Relaxed crystal structures

ZrTi2Si (I4/mmm), relaxed in r2SCAN:
{"group": "I4/mmm", "cell": {"a": 3.72, "c": 20.733}, "sites": [["Zr", "4e", 0, 0, 0.1321], ["Ti", "4c", 0, 0.5, 0], ["Ti", "4e", 0, 0, 0.278], ["Si", "4e", 0, 0, 0.4077]]}

ZrTi2Si (P42/n), relaxed in r2SCAN:
{"group": "P4_2/n", "origin": 2, "cell": {"a": 10.418, "c": 5.322}, "sites": [["Ti", "8g", 0.1701, 0.6436, 0.7084], ["Zr", "8g", 0.1023, 0.281, 0.5262], ["Ti", "8g", 0.0728, 0.5337, 0.243], ["Si", "8g", 0.0365, 0.2966, 0.0367]]}

ZrTi2Si (Cmcm), relaxed in r2SCAN:
{"group": "Cmcm", "cell": {"a": 3.822, "b": 19.388, "c": 3.811}, "sites": [["Zr", "4c", 0, 0.1963, 0.25], ["Si", "4c", 0, 0.3411, 0.25], ["Ti", "4c", 0, 0.5585, 0.25], ["Ti", "4c", 0, 0.9401, 0.25]]}

ZrTi2Si (P4/mmm), relaxed in r2SCAN:
{"group": "P4/mmm", "cell": {"a": 3.814, "c": 97.105}, "sites": [["Ti", "2f", 0, 0.5, 0], ["Si", "2h", 0.5, 0.5, 0.0197], ["Zr", "2g", 0, 0, 0.0269], ["Zr", "2h", 0.5, 0.5, 0.0487], ["Si", "2g", 0, 0, 0.0559], ["Ti", "4i", 0, 0.5, 0.0756], ["Si", "2g", 0, 0, 0.0953], ["Zr", "2h", 0.5, 0.5, 0.1025], ["Zr", "2g", 0, 0, 0.1243], ["Si", "2h", 0.5, 0.5, 0.1315], ["Ti", "4i", 0, 0.5, 0.1512], ["Si", "2h", 0.5, 0.5, 0.1709], ["Zr", "2g", 0, 0, 0.1781], ["Zr", "2h", 0.5, 0.5, 0.1999], ["Si", "2g", 0, 0, 0.2071], ["Ti", "4i", 0, 0.5, 0.2268], ["Si", "2g", 0, 0, 0.2465], ["Zr", "2h", 0.5, 0.5, 0.2537], ["Zr", "2g", 0, 0, 0.2754], ["Si", "2h", 0.5, 0.5, 0.2827], ["Ti", "4i", 0, 0.5, 0.3024], ["Si", "2h", 0.5, 0.5, 0.3221], ["Zr", "2g", 0, 0, 0.3294], ["Zr", "2h", 0.5, 0.5, 0.3509], ["Si", "2g", 0, 0, 0.3583], ["Ti", "4i", 0, 0.5, 0.3782], ["Ti", "2g", 0, 0, 0.4021], ["Ti", "2h", 0.5, 0.5, 0.4024], ["Ti", "4i", 0, 0.5, 0.4269], ["Ti", "2g", 0, 0, 0.451], ["Ti", "2h", 0.5, 0.5, 0.4512], ["Ti", "4i", 0, 0.5, 0.4756], ["Ti", "1b", 0, 0, 0.5], ["Ti", "1d", 0.5, 0.5, 0.5]]}

ZrTi2Si (P42/n), relaxed in r2SCAN:
{"group": "P4_2/n", "origin": 2, "cell": {"a": 10.466, "c": 5.166}, "sites": [["Zr", "8g", 0.1649, 0.6358, 0.7155], ["Ti", "8g", 0.1118, 0.285, 0.5292], ["Ti", "8g", 0.0708, 0.5318, 0.24], ["Si", "8g", 0.0543, 0.2977, 0.0351]]}

ZrTi2Si (Cmcm), relaxed in r2SCAN:
{"group": "Cmcm", "cell": {"a": 3.507, "b": 10.197, "c": 7.941}, "sites": [["Zr", "4c", 0, 0.4438, 0.25], ["Ti", "8f", 0, 0.1395, 0.0424], ["Si", "4c", 0, 0.7331, 0.25]]}

ZrTi2Si (I41/amd), relaxed in r2SCAN:
{"group": "I4_1/amd", "origin": 1, "cell": {"a": 3.817, "c": 38.753}, "sites": [["Zr", "8e", 0, 0, 0.2231], ["Si", "8e", 0, 0, 0.2956], ["Ti", "8e", 0, 0, 0.095], ["Ti", "8e", 0, 0, 0.5959]]}

Ti3Si (Cmcm), relaxed in r2SCAN:
{"group": "Cmcm", "cell": {"a": 3.743, "b": 18.767, "c": 3.698}, "sites": [["Ti", "4c", 0, 0.1963, 0.25], ["Si", "4c", 0, 0.3343, 0.25], ["Ti", "4c", 0, 0.5611, 0.25], ["Ti", "4c", 0, 0.9353, 0.25]]}
